Relaxed point defects in NbFeSi2 (Pbam)

Each is one defect in a periodic cell, named by the atoms that it adds and removes. Nearby atoms may have rearranged, and its site needn't be the most stable one. Unless it was free, the lattice is the bulk crystal's, which may come from another functional.

Ge in place of one Si atom (Fe24GeNb24Si47), relaxed in r2SCAN:
96
Lattice="8.6517 0 7.536 0 -9.656 -7.536 17.3034 -19.3121 -15.072" pbc="T T T"
Si 18.704 -27.224 -20.003
Si 16.929 -25.318 -18.84
Fe 20.858 -26.594 -16.952
Nb 23.116 -28.498 -16.92
Nb 18.79 -24.612 -16.918
Nb 15.813 -23.674 -16.916
Si 24.885 -27.929 -15.064
Nb 23.078 -25.877 -15.072
Si 20.565 -25.173 -15.073
Si 17.646 -23.005 -15.064
Nb 15.856 -21.051 -15.071
Si 13.327 -20.453 -15.078
Fe 25.184 -26.513 -13.192
Fe 21.628 -24.141 -13.233
Fe 18.074 -21.767 -13.191
Fe 17.303 -19.312 -13.231
Nb 14.464 -18.843 -13.222
Fe 12.208 -16.939 -13.195
Si 20.227 -22.395 -12.467
Si 15.903 -21.057 -12.467
Si 10.053 -17.556 -12.471
Si 14.377 -16.23 -12.467
Si 22.619 -23.138 -11.304
Si 21.998 -20.484 -11.304
Si 18.297 -20.313 -11.304
Si 16.311 -18.311 -11.304
Si 12.608 -18.142 -11.304
Si 8.281 -15.651 -11.304
Si 11.986 -15.487 -11.304
Si 20.227 -22.395 -10.141
Si 18.704 -17.568 -10.141
Si 14.377 -16.23 -10.141
Fe 22.396 -21.688 -9.414
Nb 20.144 -19.78 -9.385
Fe 17.303 -19.312 -9.377
Nb 14.464 -18.843 -9.386
Fe 12.208 -16.939 -9.413
Fe 16.532 -16.857 -9.415
Nb 10.14 -14.953 -9.383
Fe 12.977 -14.485 -9.375
Nb 7.164 -14.015 -9.384
Fe 9.422 -12.111 -9.417
Si 16.234 -18.273 -7.544
Si 21.288 -18.169 -7.541
Nb 18.752 -17.575 -7.539
Nb 14.427 -16.221 -7.536
Si 16.959 -15.625 -7.537
Si 11.913 -15.517 -7.535
Si 14.04 -13.452 -7.535
Si 8.994 -13.349 -7.544
Nb 11.527 -12.745 -7.538
Nb 7.204 -11.395 -7.537
Si 4.675 -10.797 -7.53
Si 9.716 -10.69 -7.544
Fe 16.532 -16.854 -5.659
Nb 18.792 -14.953 -5.689
Fe 12.979 -14.485 -5.697
Nb 15.816 -14.015 -5.688
Fe 9.419 -12.125 -5.671
Fe 13.75 -12.028 -5.659
Nb 11.504 -10.121 -5.724
Fe 8.639 -9.652 -5.716
Nb 5.813 -9.186 -5.688
Fe 3.555 -7.282 -5.656
Si 11.586 -12.745 -4.934
Si 7.236 -11.407 -4.932
Si 5.726 -6.572 -4.931
Si 13.971 -13.481 -3.768
Si 17.673 -13.314 -3.768
Si 13.349 -10.827 -3.768
Ge 9.713 -10.633 -3.768
Si 7.639 -8.625 -3.768
Si 3.954 -8.487 -3.768
Si 3.335 -5.828 -3.768
Si 11.586 -12.745 -2.602
Si 15.903 -11.401 -2.605
Si 10.053 -7.9 -2.601
Si 5.726 -6.572 -2.605
Fe 13.75 -12.028 -1.877
Fe 7.88 -7.197 -1.877
Fe 0.767 -2.469 -1.865
Nb 11.504 -10.121 -1.812
Fe 8.639 -9.652 -1.82
Fe 4.327 -4.829 -1.839
Si 12.637 -8.513 0.005
Nb 10.1 -7.919 0.003
Si 8.307 -5.969 0.001
Si 5.389 -3.796 -0.001
Nb 2.875 -3.089 0.002
Si 1.065 -1.034 0.008
Nb 10.138 -5.3 1.846
Nb 7.161 -4.362 1.844
Nb 2.84 -0.468 1.849
Fe 5.092 -2.376 1.878
Si 9.013 -3.683 3.768
Si 7.236 -1.751 4.932

Cr in place of one Nb atom (CrFe24Nb23Si48, net moment 2.3 μB), relaxed in r2SCAN:
96
Lattice="8.6517 0 7.536 0 -9.656 -7.536 17.3034 -19.3121 -15.072" pbc="T T T"
Si 16.941 -25.314 -18.836
Nb 23.126 -28.485 -16.91
Fe 20.856 -26.593 -16.949
Nb 18.792 -24.609 -16.915
Nb 15.817 -23.67 -16.917
Si 24.935 -27.932 -15.067
Nb 23.102 -25.881 -15.069
Si 20.575 -25.172 -15.075
Si 17.647 -23 -15.074
Nb 15.861 -21.044 -15.074
Si 13.326 -20.447 -15.073
Fe 25.185 -26.511 -13.193
Fe 21.63 -24.133 -13.236
Fe 18.068 -21.766 -13.2
Fe 17.314 -19.301 -13.225
Nb 14.473 -18.845 -13.232
Fe 12.213 -16.938 -13.195
Si 20.222 -22.392 -12.466
Si 15.9 -21.062 -12.466
Si 14.386 -16.227 -12.467
Si 10.059 -17.568 -12.444
Si 22.623 -23.137 -11.298
Si 22.011 -20.467 -11.296
Si 18.296 -20.315 -11.31
Si 16.317 -18.306 -11.302
Si 12.605 -18.138 -11.302
Si 8.287 -15.652 -11.312
Si 11.992 -15.495 -11.303
Si 18.705 -17.565 -10.16
Si 20.243 -22.393 -10.141
Si 14.374 -16.232 -10.135
Fe 22.408 -21.679 -9.413
Nb 20.139 -19.782 -9.38
Fe 17.305 -19.319 -9.376
Nb 14.466 -18.84 -9.372
Fe 12.204 -16.94 -9.4
Fe 16.536 -16.86 -9.412
Nb 10.142 -14.952 -9.391
Fe 12.979 -14.48 -9.376
Nb 7.161 -14.019 -9.379
Fe 9.421 -12.128 -9.409
Si 16.24 -18.279 -7.533
Si 21.292 -18.168 -7.537
Nb 18.756 -17.572 -7.534
Nb 14.416 -16.23 -7.535
Si 16.956 -15.626 -7.534
Si 11.898 -15.524 -7.538
Si 14.043 -13.452 -7.539
Si 8.995 -13.353 -7.524
Nb 11.53 -12.743 -7.535
Nb 7.203 -11.395 -7.534
Si 4.666 -10.783 -7.54
Si 9.718 -10.691 -7.531
Fe 16.535 -16.858 -5.655
Nb 18.797 -14.954 -5.692
Fe 12.983 -14.489 -5.702
Nb 15.815 -14.016 -5.688
Fe 9.425 -12.113 -5.655
Fe 13.747 -12.031 -5.659
Nb 11.494 -10.124 -5.689
Fe 8.659 -9.653 -5.7
Nb 5.814 -9.183 -5.693
Fe 3.532 -7.285 -5.659
Si 1.396 -7.907 -4.962
Si 11.578 -12.741 -4.93
Si 7.261 -11.396 -4.929
Si 5.724 -6.581 -4.933
Si 13.969 -13.475 -3.763
Si 17.669 -13.314 -3.776
Si 13.356 -10.822 -3.77
Si 9.645 -10.653 -3.77
Si 7.675 -8.663 -3.773
Si 3.952 -8.48 -3.764
Si 3.34 -5.826 -3.763
Si 11.58 -12.738 -2.605
Si 15.895 -11.4 -2.603
Si 10.064 -7.915 -2.574
Si 5.714 -6.566 -2.604
Fe 13.746 -12.025 -1.877
Nb 11.496 -10.13 -1.852
Fe 7.901 -7.192 -1.875
Fe 0.773 -2.452 -1.874
Fe 8.659 -9.646 -1.834
Fe 4.326 -4.824 -1.839
Si 12.594 -8.515 0.004
Cr 10.122 -7.914 -0.015
Si 8.348 -5.992 0.011
Si 5.389 -3.793 -0.004
Nb 2.874 -3.083 0
Si 1.067 -1.003 0.003
Nb 7.159 -4.357 1.844
Nb 10.148 -5.294 1.858
Fe 5.093 -2.36 1.88
Nb 2.837 -0.463 1.85
Si 9.022 -3.655 3.77
Si 7.261 -1.733 4.933

Cr in place of one Fe atom (CrFe23Nb24Si48, net moment 4.5 μB), relaxed in r2SCAN:
96
Lattice="8.6517 0 7.536 0 -9.656 -7.536 17.3034 -19.3121 -15.072" pbc="T T T"
Si 16.949 -25.303 -18.824
Nb 23.111 -28.501 -16.93
Fe 20.866 -26.587 -16.949
Nb 18.798 -24.602 -16.911
Nb 15.818 -23.669 -16.919
Si 24.868 -27.914 -15.106
Nb 23.079 -25.876 -15.074
Si 20.567 -25.17 -15.062
Si 17.646 -22.992 -15.084
Nb 15.848 -21.044 -15.073
Si 13.319 -20.455 -15.076
Fe 25.212 -26.536 -13.194
Fe 21.631 -24.139 -13.23
Fe 18.052 -21.741 -13.194
Cr 17.306 -19.31 -13.198
Nb 14.456 -18.859 -13.227
Fe 12.203 -16.938 -13.192
Si 20.246 -22.389 -12.468
Si 10.055 -17.564 -12.468
Si 14.366 -16.232 -12.468
Si 15.834 -21.097 -12.449
Si 22.625 -23.136 -11.311
Si 22.008 -20.481 -11.305
Si 18.38 -20.391 -11.252
Si 16.232 -18.23 -11.251
Si 12.603 -18.14 -11.304
Si 8.282 -15.657 -11.303
Si 11.987 -15.486 -11.311
Si 20.227 -22.392 -10.14
Si 18.71 -17.559 -10.13
Si 14.384 -16.229 -10.14
Fe 22.401 -21.686 -9.42
Nb 20.158 -19.773 -9.362
Fe 17.306 -19.311 -9.424
Nb 14.454 -18.849 -9.361
Fe 12.21 -16.935 -9.421
Fe 16.536 -16.845 -9.401
Nb 10.142 -14.952 -9.383
Fe 12.98 -14.482 -9.373
Nb 7.162 -14.019 -9.375
Fe 9.424 -12.12 -9.401
Si 16.255 -18.286 -7.548
Si 21.288 -18.166 -7.534
Nb 18.759 -17.57 -7.533
Nb 14.435 -16.221 -7.536
Si 16.966 -15.619 -7.532
Si 11.92 -15.519 -7.536
Si 14.04 -13.446 -7.536
Si 8.994 -13.346 -7.532
Nb 11.526 -12.744 -7.536
Nb 7.201 -11.396 -7.533
Si 4.672 -10.8 -7.534
Si 9.706 -10.679 -7.548
Fe 16.54 -16.851 -5.658
Nb 18.787 -14.925 -5.681
Fe 12.98 -14.482 -5.698
Nb 15.811 -14.015 -5.696
Fe 9.42 -12.114 -5.657
Fe 13.722 -12.032 -5.661
Nb 11.484 -10.124 -5.697
Fe 8.654 -9.655 -5.7
Nb 5.824 -9.186 -5.697
Fe 3.587 -7.277 -5.661
Si 11.575 -12.735 -4.932
Si 7.253 -11.402 -4.932
Si 1.476 -7.868 -4.914
Si 5.734 -6.573 -4.932
Si 13.964 -13.481 -3.774
Si 17.663 -13.318 -3.753
Si 13.339 -10.832 -3.766
Si 9.64 -10.651 -3.762
Si 7.668 -8.658 -3.763
Si 3.97 -8.477 -3.767
Si 3.345 -5.829 -3.774
Si 11.574 -12.735 -2.604
Si 15.901 -11.407 -2.594
Si 10.051 -7.91 -2.607
Si 5.735 -6.574 -2.604
Fe 13.746 -12.034 -1.877
Nb 11.5 -10.121 -1.857
Fe 7.885 -7.198 -1.887
Fe 0.772 -2.456 -1.887
Fe 8.654 -9.655 -1.835
Fe 4.328 -4.827 -1.838
Si 12.641 -8.509 -0.004
Nb 10.112 -7.921 -0.001
Si 8.314 -5.973 -0.012
Si 5.393 -3.795 0.01
Nb 2.882 -3.089 -0.002
Si 1.093 -1.051 -0.034
Nb 10.149 -5.295 1.84
Nb 2.853 -0.45 1.845
Nb 7.173 -4.385 1.855
Fe 5.106 -2.372 1.88
Si 9.027 -3.652 3.77
Si 7.259 -1.742 4.929

Cr in place of one Si atom (CrFe24Nb24Si47, net moment 1 μB), relaxed in r2SCAN:
96
Lattice="8.6517 0 7.536 0 -9.656 -7.536 17.3034 -19.3121 -15.072" pbc="T T T"
Si 18.71 -27.212 -20
Si 16.948 -25.24 -18.829
Nb 23.138 -28.518 -16.927
Fe 20.852 -26.6 -16.945
Nb 18.779 -24.602 -16.871
Nb 15.814 -23.681 -16.835
Si 24.898 -27.935 -15.069
Nb 23.079 -25.889 -15.08
Si 20.573 -25.17 -15.065
Nb 15.851 -21.053 -15.052
Si 13.326 -20.459 -15.083
Si 17.645 -23.002 -15.027
Fe 25.193 -26.489 -13.193
Fe 21.64 -24.149 -13.239
Fe 18.079 -21.76 -13.168
Fe 17.297 -19.296 -13.217
Nb 14.464 -18.838 -13.226
Fe 12.21 -16.947 -13.195
Si 20.244 -22.399 -12.462
Si 15.897 -21.052 -12.462
Si 10.053 -17.572 -12.468
Si 14.381 -16.228 -12.469
Si 22.652 -23.167 -11.305
Si 22.022 -20.496 -11.308
Si 18.299 -20.294 -11.305
Si 16.306 -18.276 -11.302
Si 12.611 -18.142 -11.305
Si 8.273 -15.655 -11.305
Si 11.996 -15.486 -11.305
Si 20.246 -22.399 -10.144
Si 18.699 -17.551 -10.14
Si 14.398 -16.223 -10.138
Fe 22.434 -21.702 -9.424
Nb 20.158 -19.782 -9.402
Fe 17.296 -19.304 -9.391
Nb 14.468 -18.842 -9.378
Fe 12.217 -16.947 -9.417
Fe 16.538 -16.849 -9.411
Nb 10.146 -14.96 -9.398
Fe 12.986 -14.489 -9.376
Nb 7.147 -14.015 -9.398
Fe 9.427 -12.106 -9.436
Si 11.93 -15.521 -7.551
Si 8.992 -13.358 -7.589
Nb 7.201 -11.398 -7.555
Si 9.715 -10.644 -7.583
Si 16.25 -18.284 -7.533
Si 21.292 -18.18 -7.543
Nb 18.761 -17.565 -7.535
Nb 14.431 -16.235 -7.53
Si 16.961 -15.634 -7.509
Si 14.019 -13.46 -7.512
Nb 11.521 -12.737 -7.543
Si 4.673 -10.803 -7.521
Fe 9.439 -12.081 -5.751
Nb 18.796 -14.957 -5.678
Fe 12.943 -14.489 -5.68
Nb 15.8 -14.017 -5.677
Fe 13.717 -12.031 -5.655
Nb 11.488 -10.131 -5.696
Fe 8.666 -9.666 -5.694
Nb 5.83 -9.205 -5.681
Fe 3.556 -7.288 -5.656
Fe 16.53 -16.866 -5.649
Si 7.275 -11.443 -4.954
Si 11.531 -12.757 -4.929
Si 5.717 -6.581 -4.928
Si 13.94 -13.479 -3.767
Si 17.672 -13.324 -3.768
Si 13.337 -10.822 -3.768
Si 9.651 -10.655 -3.75
Si 7.676 -8.682 -3.772
Si 3.971 -8.488 -3.766
Si 3.279 -5.854 -3.766
Si 11.511 -12.753 -2.598
Si 15.895 -11.401 -2.611
Si 10.056 -7.913 -2.607
Si 5.717 -6.584 -2.607
Fe 13.715 -12.026 -1.88
Fe 7.878 -7.208 -1.889
Fe 4.302 -4.832 -1.855
Nb 11.496 -10.116 -1.832
Fe 8.658 -9.652 -1.833
Fe 0.798 -2.407 -1.785
Si 12.644 -8.519 0.011
Nb 10.111 -7.911 -0.001
Si 8.307 -5.978 -0.034
Si 5.367 -3.795 -0.024
Nb 2.872 -3.081 0.013
Si 1.062 -0.998 0.043
Nb 10.137 -5.3 1.791
Nb 7.154 -4.372 1.761
Fe 5.118 -2.394 1.888
Nb 2.853 -0.468 1.862
Cr 8.933 -3.54 3.737
Si 7.311 -1.805 4.954

Ni in place of one Nb atom (Fe24Nb23NiSi48), relaxed in r2SCAN:
96
Lattice="8.6517 0 7.536 0 -9.656 -7.536 17.3034 -19.3121 -15.072" pbc="T T T"
Si 16.939 -25.312 -18.826
Nb 23.137 -28.496 -16.904
Fe 20.859 -26.596 -16.947
Nb 18.795 -24.614 -16.914
Nb 15.812 -23.673 -16.915
Si 24.985 -27.917 -15.072
Nb 23.118 -25.887 -15.071
Si 20.579 -25.177 -15.071
Si 17.646 -23.005 -15.071
Nb 15.864 -21.038 -15.071
Si 13.329 -20.448 -15.071
Fe 25.195 -26.503 -13.188
Fe 21.631 -24.135 -13.235
Fe 18.067 -21.775 -13.196
Fe 17.313 -19.314 -13.229
Nb 14.486 -18.839 -13.238
Fe 12.207 -16.94 -13.195
Si 20.224 -22.397 -12.465
Si 15.899 -21.064 -12.464
Si 14.373 -16.227 -12.469
Si 10.058 -17.57 -12.428
Si 22.62 -23.136 -11.303
Si 22.011 -20.472 -11.295
Si 18.295 -20.32 -11.297
Si 16.326 -18.311 -11.295
Si 12.603 -18.144 -11.313
Si 8.288 -15.656 -11.315
Si 11.996 -15.488 -11.316
Si 18.711 -17.57 -10.178
Si 20.239 -22.394 -10.142
Si 14.388 -16.236 -10.139
Fe 22.399 -21.686 -9.414
Nb 20.143 -19.781 -9.378
Fe 17.307 -19.315 -9.37
Nb 14.462 -18.835 -9.369
Fe 12.197 -16.942 -9.414
Fe 16.542 -16.862 -9.413
Nb 10.15 -14.948 -9.417
Fe 12.982 -14.49 -9.369
Nb 7.158 -14.016 -9.376
Fe 9.425 -12.127 -9.409
Si 16.236 -18.277 -7.535
Si 21.299 -18.168 -7.535
Nb 18.757 -17.574 -7.535
Nb 14.401 -16.242 -7.535
Si 16.95 -15.631 -7.535
Si 11.884 -15.526 -7.535
Si 8.998 -13.36 -7.535
Si 14.045 -13.449 -7.535
Nb 11.531 -12.749 -7.535
Nb 7.202 -11.398 -7.535
Si 4.657 -10.77 -7.535
Si 9.718 -10.693 -7.535
Fe 16.542 -16.862 -5.657
Nb 18.794 -14.958 -5.692
Fe 12.982 -14.49 -5.701
Nb 15.812 -14.017 -5.692
Fe 9.425 -12.127 -5.662
Fe 13.747 -12.03 -5.657
Nb 11.491 -10.125 -5.692
Fe 8.654 -9.659 -5.7
Nb 5.81 -9.179 -5.701
Fe 3.546 -7.287 -5.657
Si 1.402 -7.92 -5.007
Si 11.587 -12.738 -4.928
Si 7.255 -11.395 -4.933
Si 5.737 -6.579 -4.931
Si 13.968 -13.48 -3.768
Si 17.663 -13.313 -3.772
Si 13.359 -10.815 -3.775
Si 9.643 -10.664 -3.774
Si 7.674 -8.655 -3.775
Si 3.952 -8.488 -3.757
Si 3.345 -5.832 -3.754
Si 11.573 -12.741 -2.605
Si 15.907 -11.395 -2.601
Si 5.723 -6.572 -2.601
Si 10.053 -7.919 -2.526
Fe 13.745 -12.016 -1.873
Nb 11.489 -10.137 -1.862
Fe 7.891 -7.191 -1.883
Fe 0.764 -2.463 -1.874
Fe 8.661 -9.658 -1.842
Fe 4.328 -4.823 -1.835
Si 12.528 -8.512 0
Ni 10.105 -7.664 0.002
Si 8.364 -5.998 0
Si 5.39 -3.8 0.001
Nb 2.876 -3.092 0.001
Si 1.071 -1.024 0.001
Nb 7.158 -4.361 1.842
Nb 10.15 -5.293 1.883
Fe 5.093 -2.36 1.874
Nb 2.836 -0.481 1.864
Si 9.011 -3.657 3.774
Si 7.248 -1.752 4.93

Ni in place of one Fe atom (Fe23Nb24NiSi48, net moment 0.7 μB), relaxed in r2SCAN:
96
Lattice="8.6517 0 7.536 0 -9.656 -7.536 17.3034 -19.3121 -15.072" pbc="T T T"
Si 18.707 -27.22 -20.002
Si 16.931 -25.322 -18.833
Nb 23.119 -28.497 -16.92
Fe 20.864 -26.593 -16.946
Nb 18.793 -24.611 -16.921
Nb 15.814 -23.674 -16.916
Si 24.892 -27.928 -15.068
Nb 23.081 -25.874 -15.071
Si 20.567 -25.171 -15.068
Si 17.651 -22.995 -15.083
Nb 15.86 -21.051 -15.074
Si 13.332 -20.45 -15.073
Fe 25.19 -26.503 -13.191
Fe 21.629 -24.145 -13.235
Fe 18.076 -21.767 -13.197
Fe 17.31 -19.307 -13.235
Nb 14.469 -18.841 -13.224
Fe 12.209 -16.947 -13.191
Si 20.226 -22.401 -12.465
Si 15.911 -21.054 -12.466
Si 10.054 -17.569 -12.468
Si 14.38 -16.226 -12.467
Si 22.613 -23.146 -11.309
Si 22.003 -20.477 -11.308
Si 18.298 -20.321 -11.303
Si 16.314 -18.309 -11.305
Si 12.609 -18.143 -11.303
Si 8.284 -15.654 -11.304
Si 11.988 -15.484 -11.309
Si 20.229 -22.393 -10.14
Si 18.707 -17.562 -10.141
Si 14.379 -16.228 -10.141
Fe 22.412 -21.682 -9.421
Nb 20.148 -19.778 -9.384
Fe 17.31 -19.304 -9.388
Nb 14.472 -18.842 -9.38
Fe 12.209 -16.936 -9.416
Fe 16.53 -16.858 -9.407
Nb 10.141 -14.955 -9.384
Fe 12.976 -14.482 -9.373
Nb 7.163 -14.013 -9.379
Fe 9.424 -12.108 -9.405
Si 16.252 -18.292 -7.531
Si 21.287 -18.173 -7.533
Nb 18.757 -17.57 -7.539
Nb 14.433 -16.226 -7.538
Si 16.962 -15.624 -7.533
Si 11.921 -15.513 -7.532
Si 14.04 -13.452 -7.534
Si 9.002 -13.344 -7.54
Nb 11.537 -12.74 -7.542
Nb 7.194 -11.406 -7.537
Si 4.672 -10.798 -7.537
Si 9.706 -10.675 -7.544
Fe 16.543 -16.871 -5.656
Nb 18.79 -14.953 -5.69
Fe 12.994 -14.489 -5.694
Nb 15.825 -14.018 -5.69
Fe 13.77 -12.027 -5.662
Nb 11.491 -10.134 -5.69
Fe 8.659 -9.69 -5.686
Nb 5.813 -9.181 -5.69
Fe 3.55 -7.282 -5.66
Ni 9.434 -12.123 -5.63
Si 11.629 -12.74 -4.934
Si 7.208 -11.389 -4.928
Si 5.733 -6.578 -4.93
Si 13.98 -13.481 -3.77
Si 17.677 -13.311 -3.764
Si 13.36 -10.82 -3.771
Si 7.662 -8.653 -3.763
Si 3.953 -8.484 -3.769
Si 3.343 -5.835 -3.77
Si 9.637 -10.596 -3.73
Si 11.569 -12.729 -2.617
Si 15.906 -11.396 -2.603
Si 10.052 -7.909 -2.603
Si 5.73 -6.568 -2.604
Fe 13.747 -12.028 -1.887
Fe 7.881 -7.195 -1.875
Fe 0.775 -2.449 -1.898
Nb 11.5 -10.119 -1.842
Fe 8.649 -9.644 -1.821
Fe 4.321 -4.823 -1.841
Si 12.636 -8.514 0
Nb 10.105 -7.906 0.004
Si 8.311 -5.963 0.003
Si 5.381 -3.796 0
Nb 2.874 -3.086 -0.001
Si 1.067 -1.034 -0.007
Nb 2.838 -0.469 1.845
Nb 10.146 -5.271 1.858
Nb 7.172 -4.335 1.851
Fe 5.076 -2.377 1.877
Si 8.998 -3.687 3.797
Si 7.27 -1.74 4.926

Ni in place of one Si atom (Fe24Nb24NiSi47), relaxed in r2SCAN:
96
Lattice="8.6517 0 7.536 0 -9.656 -7.536 17.3034 -19.3121 -15.072" pbc="T T T"
Si 18.707 -27.204 -19.999
Si 16.948 -25.168 -18.84
Fe 20.848 -26.594 -16.953
Nb 23.138 -28.52 -16.926
Nb 18.784 -24.574 -16.894
Nb 15.787 -23.676 -16.77
Si 24.903 -27.936 -15.074
Nb 23.081 -25.893 -15.083
Si 20.574 -25.167 -15.072
Nb 15.856 -21.06 -15.054
Si 13.327 -20.456 -15.077
Si 17.649 -23.012 -15.002
Fe 25.205 -26.474 -13.185
Fe 21.646 -24.14 -13.238
Fe 18.081 -21.753 -13.166
Fe 17.299 -19.292 -13.226
Nb 14.472 -18.828 -13.228
Fe 12.22 -16.94 -13.197
Si 20.245 -22.395 -12.464
Si 15.901 -21.049 -12.46
Si 10.058 -17.582 -12.467
Si 14.396 -16.214 -12.47
Si 22.679 -23.163 -11.304
Si 22.03 -20.5 -11.304
Si 18.299 -20.277 -11.304
Si 16.319 -18.267 -11.304
Si 12.605 -18.14 -11.304
Si 8.278 -15.663 -11.304
Si 12.003 -15.489 -11.304
Si 20.245 -22.395 -10.144
Si 24.592 -21.131 -10.109
Si 18.707 -17.548 -10.144
Si 14.396 -16.214 -10.138
Fe 22.418 -21.703 -9.418
Nb 20.158 -19.779 -9.395
Fe 17.299 -19.292 -9.382
Nb 14.472 -18.828 -9.38
Fe 12.22 -16.94 -9.411
Fe 16.553 -16.818 -9.423
Nb 10.156 -14.96 -9.399
Fe 12.994 -14.484 -9.37
Nb 7.155 -14.018 -9.404
Si 8.997 -13.356 -7.606
Nb 7.204 -11.404 -7.554
Si 9.717 -10.653 -7.57
Si 16.252 -18.28 -7.534
Si 21.294 -18.178 -7.546
Nb 18.766 -17.566 -7.535
Nb 14.429 -16.237 -7.525
Si 16.968 -15.639 -7.499
Si 11.923 -15.511 -7.536
Si 14.006 -13.448 -7.486
Nb 11.517 -12.732 -7.538
Si 4.675 -10.8 -7.531
Fe 16.539 -16.871 -5.651
Nb 18.808 -14.96 -5.673
Fe 12.973 -14.5 -5.679
Nb 15.807 -14.018 -5.668
Fe 9.463 -12.114 -5.75
Nb 11.492 -10.125 -5.689
Fe 8.657 -9.679 -5.686
Nb 5.835 -9.208 -5.682
Fe 3.545 -7.282 -5.655
Fe 13.729 -12.021 -5.65
Si 7.289 -11.475 -4.963
Si 11.568 -12.763 -4.924
Si 5.726 -6.592 -4.926
Si 13.954 -13.478 -3.768
Si 17.677 -13.327 -3.768
Si 9.642 -10.768 -3.768
Si 13.351 -10.813 -3.768
Si 7.682 -8.683 -3.768
Si 3.973 -8.489 -3.768
Si 3.267 -5.831 -3.768
Si 11.568 -12.763 -2.612
Si 15.901 -11.392 -2.612
Si 10.058 -7.926 -2.605
Si 5.726 -6.592 -2.61
Fe 18.081 -12.097 -1.906
Fe 13.729 -12.021 -1.886
Fe 7.888 -7.215 -1.885
Fe 4.321 -4.844 -1.857
Nb 11.492 -10.125 -1.847
Fe 8.657 -9.679 -1.85
Fe 0.811 -2.458 -1.786
Si 12.642 -8.522 0.01
Nb 10.114 -7.91 -0.001
Si 8.316 -5.983 -0.037
Si 5.355 -3.792 -0.05
Nb 2.865 -3.076 0.002
Si 1.065 -0.997 0.034
Nb 7.135 -4.364 1.698
Nb 10.132 -5.262 1.823
Fe 5.115 -2.391 1.882
Nb 2.854 -0.467 1.859
Ni 8.543 -3.571 3.768

Au in place of one Nb atom (AuFe24Nb23Si48, net moment 0.1 μB), relaxed in r2SCAN:
96
Lattice="8.6517 0 7.536 0 -9.656 -7.536 17.3034 -19.3121 -15.072" pbc="T T T"
Si 18.701 -27.219 -19.991
Si 16.93 -25.308 -18.829
Fe 20.865 -26.59 -16.95
Nb 23.119 -28.503 -16.928
Nb 18.794 -24.607 -16.915
Nb 15.816 -23.67 -16.912
Si 24.873 -27.94 -15.072
Nb 23.099 -25.882 -15.071
Si 20.573 -25.177 -15.071
Si 17.647 -23 -15.071
Nb 15.855 -21.044 -15.071
Si 13.325 -20.444 -15.071
Fe 25.179 -26.501 -13.185
Fe 21.631 -24.131 -13.237
Fe 18.062 -21.775 -13.182
Fe 17.313 -19.305 -13.238
Nb 14.468 -18.846 -13.214
Fe 12.213 -16.935 -13.192
Si 20.223 -22.39 -12.464
Si 15.896 -21.069 -12.461
Si 10.057 -17.566 -12.465
Si 14.376 -16.223 -12.468
Si 22.623 -23.126 -11.305
Si 21.997 -20.478 -11.295
Si 18.295 -20.321 -11.298
Si 16.323 -18.308 -11.294
Si 12.605 -18.139 -11.311
Si 8.278 -15.652 -11.313
Si 11.999 -15.479 -11.314
Si 20.239 -22.397 -10.142
Si 18.709 -17.566 -10.141
Si 14.394 -16.228 -10.142
Fe 22.399 -21.683 -9.409
Nb 20.141 -19.782 -9.376
Fe 17.305 -19.318 -9.376
Nb 14.472 -18.837 -9.384
Fe 12.202 -16.937 -9.406
Fe 16.539 -16.858 -9.412
Nb 10.147 -14.948 -9.404
Fe 12.993 -14.482 -9.394
Nb 7.154 -14.008 -9.381
Fe 9.428 -12.126 -9.408
Si 16.247 -18.279 -7.535
Si 21.293 -18.165 -7.535
Nb 18.759 -17.571 -7.535
Nb 14.429 -16.233 -7.535
Si 16.961 -15.628 -7.535
Si 11.963 -15.429 -7.535
Si 14.032 -13.457 -7.535
Si 8.994 -13.35 -7.535
Nb 11.525 -12.726 -7.535
Nb 7.204 -11.394 -7.535
Si 4.662 -10.789 -7.535
Si 9.711 -10.686 -7.535
Fe 16.539 -16.858 -5.657
Nb 18.794 -14.951 -5.692
Fe 12.992 -14.482 -5.676
Nb 15.816 -14.014 -5.694
Fe 9.428 -12.127 -5.663
Fe 13.748 -12.027 -5.661
Nb 11.489 -10.126 -5.693
Fe 8.653 -9.662 -5.694
Nb 5.82 -9.181 -5.686
Fe 3.551 -7.281 -5.664
Si 11.587 -12.741 -4.928
Si 7.255 -11.399 -4.933
Si 5.742 -6.572 -4.929
Si 13.972 -13.47 -3.766
Si 17.671 -13.32 -3.764
Si 13.345 -10.821 -3.775
Si 9.643 -10.665 -3.772
Si 7.671 -8.653 -3.776
Si 3.954 -8.482 -3.759
Si 3.348 -5.824 -3.756
Si 11.571 -12.734 -2.606
Si 15.907 -11.399 -2.602
Si 10.047 -7.906 -2.615
Si 5.726 -6.568 -2.602
Fe 13.738 -12.012 -1.876
Nb 11.491 -10.13 -1.866
Fe 7.873 -7.189 -1.886
Fe 0.758 -2.463 -1.888
Fe 8.662 -9.649 -1.832
Fe 4.328 -4.819 -1.833
Si 12.663 -8.529 0.001
Au 10.144 -7.916 0.001
Si 8.31 -5.955 -0.001
Si 5.389 -3.791 0.001
Nb 2.878 -3.099 0.001
Si 1.064 -1.106 0.001
Nb 7.155 -4.353 1.847
Nb 10.147 -5.292 1.87
Fe 5.087 -2.357 1.877
Nb 2.84 -0.474 1.868
Si 9.019 -3.664 3.766
Si 7.243 -1.757 4.927
